Relaxed structures from a DFT study of the Al vacancy at the threading screw (c-type) dislocation in AlN (P63mc)

They can include metastable forms and reference structures, such as a clean host or a free molecule. Learned potentials proposed many of the starting structures, and made any amorphous part.

The defect in the dipole's cell (Al335N336, charge +2, net moment 1 μB), relaxed in r2SCAN:
671
Lattice="17.0646 -18.8737 2.4891 20.2065 18.8737 -2.4891 0 0 9.9566" pbc="T T T"
N 26.636 11.671 -1.406
N 17.344 11.71 -1.32
N 15.769 14.395 -1.305
N 20.438 11.703 -1.193
N 23.54 11.689 -1.224
N 18.866 14.422 -1.072
Al 14.228 9.9 -1.025
N 21.979 14.406 -1.028
Al 26.666 9.871 -0.864
Al 15.801 7.231 -0.828
Al 17.339 9.906 -0.764
Al 15.765 12.583 -0.823
N 20.398 17.11 -0.754
Al 18.897 7.199 -0.651
Al 25.117 7.177 -0.748
Al 23.557 9.881 -0.685
Al 25.11 12.573 -0.663
Al 17.351 4.507 -0.564
Al 22.007 7.187 -0.625
Al 20.446 9.892 -0.649
Al 18.88 12.593 -0.607
Al 21.996 12.583 -0.56
Al 20.456 4.497 -0.478
Al 23.57 4.484 -0.536
Al 17.294 15.265 -0.475
Al 20.427 15.275 -0.359
N 34.354 1.797 -0.166
N 4.907 4.513 -0.094
Al 1.793 0.881 0.123
Al 4.889 0.884 0.108
N 7.977 4.625 0.101
Al 14.126 -0.929 0.197
Al 26.601 -0.927 0.222
Al 35.964 0.871 0.199
N 9.33 2.079 0.175
Al 7.934 0.934 0.258
N 31.249 1.8 0.313
N 32.838 4.492 0.263
Al 32.885 0.82 0.43
N 9.6 7.228 0.398
Al 15.772 -3.585 0.492
Al 25.093 -3.588 0.498
Al 6.453 3.603 0.49
N 11.16 9.927 0.536
N 11.063 -4.51 0.608
N 11.159 4.516 0.586
N 29.776 -4.52 0.651
Al 29.617 -1.126 0.738
Al 11.064 1.501 0.672
N 29.742 4.476 0.721
Al 12.666 -3.534 0.827
Al 7.983 6.362 0.807
N 12.711 7.224 0.756
Al 26.627 -6.295 0.87
Al 28.132 -3.685 0.904
Al 9.449 3.779 0.883
N 28.193 7.172 0.891
N 14.256 9.931 0.877
N 12.875 1.965 1.037
Al 31.369 3.609 1.017
N 26.633 9.864 1.037
N 7.968 -4.494 1.068
N 31.257 -1.878 1.097
N 28.18 1.821 1.084
N 26.639 4.485 1.13
N 14.286 4.563 1.092
N 15.819 7.228 1.075
N 17.352 9.931 1.138
N 15.782 12.664 1.078
Al 11.128 -6.292 1.189
N 9.549 -1.742 1.233
Al 11.12 6.316 1.163
N 25.093 7.174 1.153
N 23.541 9.889 1.217
N 25.082 12.589 1.24
Al 9.57 -9.001 1.335
Al 29.731 -6.295 1.261
N 17.354 4.48 1.337
Al 29.782 6.283 1.305
N 18.903 7.195 1.251
N 22 7.181 1.278
Al 12.673 9.015 1.313
N 20.446 9.903 1.253
N 18.887 12.628 1.293
N 21.986 12.604 1.341
N 4.884 -4.48 1.362
Al 29.848 1.286 1.446
N 20.455 4.473 1.425
N 23.557 4.465 1.367
N 17.306 15.342 1.42
Al 9.558 -3.624 1.523
N 6.41 -1.777 1.542
Al 28.22 8.972 1.479
Al 14.215 11.715 1.472
N 20.419 15.31 1.539
Al 8.01 -6.308 1.563
Al 31.227 -3.629 1.592
N 15.781 1.75 1.572
N 25.13 1.761 1.552
Al 28.211 3.636 1.572
Al 12.708 3.687 1.554
Al 26.665 6.294 1.648
Al 14.238 6.353 1.571
Al 15.783 9.021 1.621
N 3.32 -1.77 1.692
N 34.288 -1.749 1.7
N 18.898 1.767 1.659
N 22.017 1.764 1.662
Al 25.103 8.974 1.725
Al 26.646 11.644 1.676
Al 17.335 6.303 1.809
Al 18.884 9.001 1.801
Al 21.995 8.988 1.837
Al 17.316 11.718 1.758
Al 15.708 14.445 1.76
Al 6.456 -3.613 1.929
Al 15.778 3.609 1.908
Al 25.115 3.6 1.943
Al 20.444 6.294 1.907
Al 23.555 6.286 1.855
Al 20.432 11.693 1.882
Al 23.545 11.679 1.853
N 17.317 -0.933 1.983
N 20.45 -0.927 1.965
N 23.57 -0.931 1.983
N 1.773 0.921 2.025
N 4.884 0.93 2.015
Al 18.854 14.396 2.005
Al 21.981 14.38 2.048
Al 3.341 -3.603 2.095
N 14.104 -0.978 2.117
N 26.635 -0.911 2.086
N 7.936 0.944 2.124
N 35.92 0.914 2.093
Al 18.89 3.6 2.065
Al 22.003 3.596 2.076
Al 7.866 -0.884 2.235
Al 10.656 -0.713 2.211
Al 14.146 0.945 2.18
Al 26.66 0.932 2.202
N 18.883 -3.614 2.252
N 22.008 -3.607 2.261
N 32.77 0.824 2.338
Al 17.328 0.908 2.326
Al 23.565 0.909 2.328
Al 20.4 17.071 2.312
N 18.856 -14.38 2.36
N 20.438 -6.292 2.435
N 15.757 -3.624 2.388
N 25.128 -3.592 2.4
Al 32.611 -1.08 2.361
Al 1.769 -0.913 2.408
Al 4.874 -0.912 2.354
Al 35.895 -0.926 2.428
Al 20.449 0.908 2.352
N 10.969 1.003 2.435
N 6.468 3.628 2.397
N 15.735 -14.389 2.477
N 17.306 -11.697 2.539
N 20.422 -11.676 2.497
N 18.872 -8.993 2.528
N 17.319 -6.307 2.494
N 23.562 -6.282 2.524
N 29.636 -0.422 2.521
N 23.525 -11.628 2.608
N 15.759 -9.016 2.647
N 21.986 -8.967 2.552
N 14.19 -11.698 2.725
N 25.114 -8.957 2.728
N 14.206 -6.349 2.699
N 12.636 -3.688 2.733
Al 15.75 -1.771 2.723
Al 18.884 -1.783 2.653
Al 22.003 -1.778 2.66
Al 3.339 1.781 2.699
N 9.553 3.707 2.744
N 8.028 6.343 2.708
N 26.678 -6.25 2.775
N 28.229 -3.532 2.768
Al 25.104 -1.76 2.759
Al 6.425 1.79 2.786
Al 17.318 -15.3 2.919
Al 20.419 -15.293 2.877
N 12.639 -9.007 2.906
Al 20.441 -4.474 2.902
Al 34.384 1.723 2.882
N 31.285 3.512 2.919
N 11.084 -11.699 3.034
Al 17.333 -4.483 2.963
Al 23.553 -4.466 2.979
Al 28.173 -1.675 2.991
Al 4.904 4.493 2.98
Al 14.222 -15.306 3.111
Al 18.877 -12.597 3.054
Al 21.974 -12.576 3.088
Al 20.432 -9.881 3.113
Al 18.886 -7.184 3.071
Al 21.988 -7.165 3.091
N 11.08 -6.312 3.091
Al 9.49 1.859 3.053
N 11.162 6.295 3.065
Al 15.774 -12.603 3.17
Al 17.333 -9.902 3.159
Al 23.527 -9.848 3.22
N 9.533 -9.005 3.235
Al 15.789 -7.212 3.201
N 29.775 -6.225 3.164
Al 14.243 -4.543 3.178
Al 26.649 -4.438 3.247
Al 7.977 4.535 3.23
N 29.746 6.242 3.205
N 12.713 8.998 3.213
Al 14.227 -9.902 3.347
Al 25.095 -7.156 3.263
Al 12.723 -1.961 3.314
N 29.687 0.91 3.263
Al 12.678 -12.594 3.429
N 9.415 -3.731 3.393
Al 32.879 4.455 3.35
N 28.194 8.955 3.381
N 14.262 11.711 3.368
Al 26.639 -9.856 3.468
Al 12.677 -7.209 3.489
N 7.951 -6.34 3.465
N 31.253 -3.395 3.51
Al 31.388 1.732 3.457
N 12.677 3.536 3.454
N 28.19 3.539 3.474
N 14.253 6.288 3.466
Al 9.57 7.212 3.468
N 15.805 8.999 3.519
Al 11.123 -9.903 3.646
Al 28.19 -7.156 3.576
N 26.646 6.253 3.55
N 25.088 8.962 3.627
Al 11.13 9.917 3.614
N 26.629 11.654 3.579
Al 11.096 -4.518 3.674
Al 29.702 -4.448 3.741
Al 11.078 4.509 3.683
N 17.351 6.278 3.708
N 18.896 8.992 3.702
N 21.994 8.981 3.739
N 17.342 11.716 3.657
N 15.793 14.444 3.657
Al 9.563 -7.216 3.85
N 6.414 -3.582 3.84
N 10.956 -1.379 3.802
N 25.106 3.549 3.844
N 15.796 3.569 3.8
Al 29.785 4.47 3.801
N 20.449 6.275 3.807
N 23.547 6.26 3.757
Al 12.666 7.207 3.844
N 20.438 11.703 3.785
N 23.539 11.689 3.755
N 18.875 14.424 3.907
N 3.318 -3.573 3.995
N 18.899 3.574 3.964
N 22.005 3.566 3.976
Al 28.226 7.171 3.97
Al 14.225 9.908 3.954
N 21.985 14.408 3.951
N 7.886 -0.871 4.082
N 14.143 0.869 4.096
N 26.684 0.861 4.09
Al 14.207 4.497 4.145
Al 15.779 7.204 4.15
Al 26.662 9.859 4.119
Al 15.771 12.612 4.142
Al 7.958 -4.599 4.183
Al 9.277 -2.056 4.214
N 17.328 0.876 4.22
N 23.58 0.873 4.227
Al 28.233 1.815 4.24
Al 26.676 4.486 4.219
Al 25.113 7.176 4.234
Al 17.331 9.903 4.212
N 20.423 17.116 4.216
N 1.749 -0.882 4.308
N 4.854 -0.879 4.255
N 32.587 -0.854 4.349
N 35.873 -0.877 4.323
N 20.458 0.879 4.252
Al 12.491 1.777 4.258
Al 18.887 7.195 4.325
Al 20.442 9.891 4.329
Al 23.555 9.881 4.295
Al 25.11 12.574 4.315
Al 4.886 -4.506 4.439
Al 17.324 4.497 4.411
Al 23.566 4.485 4.445
Al 22.002 7.187 4.354
Al 18.882 12.594 4.371
Al 21.997 12.583 4.419
Al 30.752 -1.752 4.509
Al 20.447 4.494 4.501
Al 17.323 15.291 4.501
N 15.82 -1.829 4.62
N 18.92 -1.81 4.554
N 22.058 -1.8 4.563
N 3.347 1.806 4.601
Al 15.724 1.804 4.592
Al 25.146 1.791 4.64
Al 20.439 15.279 4.615
Al 6.415 -1.81 4.678
N 25.246 -1.781 4.662
Al 34.294 -1.795 4.738
N 6.495 1.812 4.688
Al 18.883 1.804 4.726
Al 22.015 1.799 4.736
N 17.296 -15.277 4.819
N 20.416 -15.262 4.779
N 20.467 -4.491 4.804
Al 3.32 -1.808 4.774
N 34.327 1.783 4.783
N 17.343 -4.512 4.864
N 23.611 -4.474 4.883
N 28.616 -1.691 4.851
N 9.675 1.866 4.91
N 4.925 4.503 4.884
N 14.171 -15.311 5.006
N 18.871 -12.584 4.955
N 21.988 -12.561 4.991
N 20.442 -9.878 5.015
N 18.893 -7.196 4.973
N 22.016 -7.17 4.993
Al 20.474 -0.886 5.041
N 15.747 -12.603 5.071
N 17.325 -9.909 5.061
N 23.559 -9.85 5.121
N 15.787 -7.244 5.102
N 14.27 -4.624 5.076
N 26.773 -4.425 5.146
N 12.916 -2.078 5.146
Al 17.365 -0.886 5.054
Al 23.615 -0.879 5.066
Al 26.849 -0.884 5.14
Al 1.791 0.882 5.101
Al 4.916 0.882 5.096
N 8.049 4.528 5.121
Al 17.294 -17.104 5.227
N 25.149 -7.154 5.164
Al 14.316 -0.934 5.222
Al 8.113 0.929 5.189
Al 35.939 0.872 5.175
N 32.806 4.463 5.25
N 12.636 -12.623 5.33
N 14.199 -9.916 5.25
Al 18.903 -3.58 5.33
Al 22.019 -3.573 5.337
N 31.19 1.778 5.318
Al 18.867 -14.399 5.437
N 26.68 -9.861 5.367
N 12.646 -7.225 5.392
Al 32.833 0.895 5.43
N 9.612 7.215 5.367
Al 15.758 -14.417 5.55
N 11.089 -9.922 5.547
N 28.254 -7.158 5.472
Al 20.445 -6.273 5.512
Al 15.799 -3.602 5.454
Al 25.142 -3.554 5.486
Al 6.472 3.586 5.483
N 11.162 9.916 5.513
Al 17.325 -11.707 5.616
Al 20.426 -11.684 5.574
Al 18.884 -8.988 5.604
Al 21.985 -8.964 5.632
Al 17.342 -6.294 5.568
Al 23.557 -6.259 5.604
N 11.085 -4.513 5.574
N 29.842 -4.434 5.641
N 11.178 4.512 5.577
Al 23.519 -11.653 5.693
Al 15.789 -9.02 5.728
Al 11.184 -1.499 5.651
N 29.731 4.472 5.696
N 12.708 7.21 5.741
Al 14.222 -11.711 5.805
Al 25.097 -8.955 5.805
N 9.534 -7.219 5.752
Al 14.267 -6.357 5.792
Al 26.671 -6.236 5.847
Al 9.576 3.538 5.803
Al 8.02 6.307 5.778
Al 12.8 -3.775 5.86
Al 28.271 -3.453 5.863
N 28.195 7.173 5.869
N 14.258 9.917 5.853
Al 12.675 -9.011 5.984
N 9.369 -1.963 6.027
Al 31.318 3.564 6.021
N 14.274 4.496 6.029
N 15.813 7.206 6.046
N 26.645 9.88 6.018
N 15.806 12.628 6.046
Al 11.122 -11.707 6.115
N 7.956 -4.56 6.089
N 28.268 1.724 6.122
N 26.67 4.447 6.118
N 25.105 7.167 6.134
N 17.356 9.913 6.113
Al 11.127 -6.311 6.155
Al 29.748 -6.242 6.244
N 12.691 1.745 6.194
Al 11.117 6.296 6.153
N 18.906 7.19 6.228
N 20.451 9.898 6.231
N 23.55 9.888 6.196
N 25.096 12.598 6.215
Al 9.572 -9.009 6.312
N 4.885 -4.475 6.34
N 31.312 -1.584 6.335
Al 29.848 0.794 6.267
N 17.355 4.482 6.315
N 23.573 4.454 6.348
Al 29.777 6.273 6.284
N 22.008 7.177 6.257
Al 12.675 9.004 6.29
N 18.898 12.615 6.272
N 21.996 12.602 6.319
N 20.462 4.471 6.403
Al 14.225 11.698 6.442
N 17.344 15.327 6.404
Al 9.537 -3.683 6.545
N 25.164 1.727 6.544
N 15.83 1.777 6.497
Al 12.685 3.627 6.486
Al 14.232 6.31 6.525
Al 28.225 8.975 6.458
N 20.443 15.306 6.515
Al 8.005 -6.35 6.565
Al 31.307 -3.526 6.589
N 6.461 -1.75 6.574
N 34.379 -1.728 6.634
N 18.917 1.769 6.629
N 22.034 1.758 6.639
Al 28.253 3.564 6.557
Al 26.678 6.273 6.624
Al 15.782 9.004 6.593
N 3.339 -1.766 6.677
Al 25.115 8.976 6.702
Al 17.33 11.694 6.734
Al 26.67 11.674 6.654
Al 17.337 6.302 6.786
Al 23.564 6.279 6.833
Al 18.89 8.995 6.779
Al 22.003 8.985 6.814
Al 23.559 11.681 6.829
Al 15.775 14.374 6.752
Al 6.464 -3.609 6.908
N 20.48 -0.928 6.943
Al 15.785 3.613 6.885
Al 25.135 3.577 6.921
Al 20.45 6.292 6.884
Al 20.443 11.687 6.861
N 26.857 -1.011 7.035
N 17.364 -0.933 6.96
N 23.626 -0.938 6.964
N 1.792 0.925 7.002
N 4.925 0.932 6.992
Al 18.897 3.601 7.038
Al 18.884 14.382 6.982
Al 22.002 14.377 7.025
N 17.27 -17.078 7.129
Al 3.349 -3.6 7.076
N 14.313 -0.943 7.086
N 35.936 0.932 7.076
N 8.137 0.977 7.11
Al 22.013 3.592 7.052
N 18.899 -3.616 7.231
N 22.025 -3.612 7.237
Al 8.1 -0.945 7.175
Al 11.579 0.726 7.176
Al 14.373 0.886 7.194
Al 26.707 0.866 7.164
N 18.856 -14.385 7.339
Al 4.915 -0.909 7.335
Al 32.899 -0.859 7.339
Al 17.365 0.91 7.299
Al 20.464 0.907 7.328
Al 23.582 0.901 7.311
N 32.841 0.994 7.285
Al 20.451 17.062 7.301
N 20.445 -6.297 7.413
N 15.781 -3.628 7.36
N 25.155 -3.61 7.377
N 11.284 -0.992 7.404
Al 1.794 -0.91 7.386
Al 35.955 -0.91 7.414
N 6.487 3.623 7.38
N 15.722 -14.398 7.451
N 17.305 -11.702 7.517
N 20.428 -11.683 7.476
N 18.875 -8.998 7.506
N 21.994 -8.978 7.532
N 17.326 -6.313 7.47
N 23.568 -6.287 7.502
N 23.547 -11.659 7.591
N 15.759 -9.018 7.629
Al 18.912 -1.784 7.635
Al 22.029 -1.783 7.634
N 14.183 -11.706 7.705
N 25.118 -8.966 7.703
N 14.221 -6.339 7.692
N 26.692 -6.264 7.739
N 12.694 -3.703 7.72
Al 15.823 -1.789 7.744
Al 25.174 -1.777 7.706
Al 3.364 1.782 7.672
Al 6.495 1.771 7.721
N 9.606 3.689 7.71
N 8.039 6.348 7.671
N 28.299 -3.529 7.759
Al 17.313 -15.302 7.895
Al 20.426 -15.295 7.854
N 12.639 -9.005 7.883
Al 17.346 -4.491 7.939
Al 20.453 -4.478 7.88
Al 34.426 1.783 7.887
N 31.28 3.55 7.914
Al 18.878 -12.6 8.033
N 11.078 -11.701 8.013
Al 18.891 -7.188 8.05
Al 23.565 -4.47 7.959
Al 12.756 -1.853 8.022
Al 4.915 4.485 7.961
Al 14.208 -15.31 8.092
Al 15.77 -12.607 8.148
Al 21.983 -12.587 8.069
Al 17.334 -9.905 8.139
Al 20.435 -9.887 8.092
Al 21.994 -7.173 8.069
N 11.085 -6.29 8.057
N 29.783 -6.246 8.141
N 29.788 0.714 8.148
N 11.164 6.313 8.055
Al 23.537 -9.868 8.195
N 9.537 -8.993 8.214
Al 15.797 -7.214 8.188
Al 25.103 -7.164 8.234
Al 14.271 -4.529 8.205
Al 26.681 -4.454 8.198
Al 28.303 -1.738 8.215
Al 8.002 4.545 8.159
N 29.741 6.245 8.186
N 12.713 9.002 8.19
Al 14.224 -9.905 8.327
Al 9.518 1.964 8.297
Al 32.884 4.474 8.321
N 14.259 11.692 8.342
Al 12.666 -12.608 8.407
Al 26.641 -9.87 8.442
N 9.567 -3.531 8.445
Al 31.373 1.762 8.368
N 12.825 3.732 8.356
N 14.292 6.34 8.426
N 28.194 8.959 8.359
Al 12.68 -7.203 8.462
N 7.991 -6.285 8.461
N 31.351 -3.531 8.463
N 28.203 3.506 8.453
N 26.651 6.245 8.525
Al 9.569 7.21 8.451
N 15.816 9.011 8.494
Al 11.122 -9.902 8.626
Al 28.195 -7.168 8.551
Al 11.147 4.52 8.642
N 25.094 8.965 8.602
Al 11.122 9.9 8.591
Al 11.169 -4.502 8.67
Al 29.748 -4.476 8.72
N 17.363 6.287 8.689
N 23.552 6.259 8.733
N 18.901 8.993 8.682
N 21.997 8.981 8.717
Al 9.58 -7.2 8.84
N 6.447 -3.568 8.8
N 29.851 -0.665 8.786
N 11.283 1.383 8.774
N 25.111 3.538 8.819
N 15.824 3.582 8.795
Al 29.782 4.471 8.778
N 20.455 6.276 8.785
Al 12.681 7.217 8.81
N 18.914 3.574 8.939
Al 28.225 7.175 8.947
N 3.342 -3.574 8.975
N 14.347 0.871 9.042
N 22.01 3.566 8.952
Al 8.039 -4.494 9.141
N 8.103 -0.868 9.092
N 26.674 0.788 9.056
Al 14.284 4.6 9.143
Al 31.428 -1.833 9.214
N 4.915 -0.878 9.229
N 32.934 -0.824 9.208
N 17.376 0.877 9.2
N 20.467 0.877 9.228
N 23.573 0.867 9.208
Al 28.255 1.76 9.16
Al 12.962 2.059 9.18
Al 26.68 4.477 9.187
Al 9.758 -1.776 9.257
N 1.789 -0.883 9.286
N 35.954 -0.882 9.316
Al 4.919 -4.497 9.414
N 18.884 -1.81 9.536
N 22.009 -1.811 9.534
Al 6.522 -1.804 9.594
N 15.74 -1.813 9.647
N 25.116 -1.828 9.602
N 3.334 1.809 9.573
N 6.427 1.828 9.619
Al 15.822 1.81 9.631
Al 25.146 1.784 9.608
Al 3.366 -1.808 9.745
Al 34.405 -1.815 9.749
Al 18.91 1.807 9.712
Al 22.017 1.802 9.716
N 17.305 -15.267 9.795
N 20.427 -15.262 9.754
N 17.315 -4.505 9.843
N 20.445 -4.495 9.782
N 18.872 -12.58 9.933
N 23.568 -4.495 9.86
N 12.556 -1.864 9.88
N 14.194 -15.27 9.989
N 15.753 -12.587 10.048
N 21.99 -12.568 9.97
N 17.319 -9.896 10.039
N 20.436 -9.88 9.993
N 18.88 -7.193 9.952
N 22 -7.179 9.97
Al 17.323 -0.883 10.043
Al 20.443 -0.887 10.02
Al 23.548 -0.89 10.036
N 23.55 -9.861 10.095
N 15.762 -7.213 10.086
N 25.117 -7.189 10.136
N 14.191 -4.526 10.097
N 26.667 -4.542 10.096
N 28.127 -1.987 10.097
Al 17.314 -17.093 10.203
N 14.196 -9.905 10.227
N 12.636 -12.607 10.305
N 26.671 -9.87 10.344
Al 18.882 -3.58 10.308
Al 21.992 -3.578 10.316
Al 18.876 -14.395 10.414
N 12.632 -7.213 10.362
Al 15.775 -14.395 10.531
N 11.086 -9.915 10.526
N 28.227 -7.188 10.453
Al 20.434 -6.274 10.49
Al 17.328 -11.696 10.594
Al 20.428 -11.685 10.552
Al 18.88 -8.985 10.583
Al 21.979 -8.969 10.608
Al 17.33 -6.285 10.55
Al 23.539 -6.274 10.578
Al 23.522 -11.659 10.663
Al 15.779 -9 10.705
N 9.536 -7.208 10.738
Al 14.223 -11.7 10.78
Al 25.083 -8.973 10.781
Al 14.226 -6.303 10.763
Al 12.672 -8.999 10.961
Al 11.121 -11.702 11.09
N 17.282 -17.07 12.105
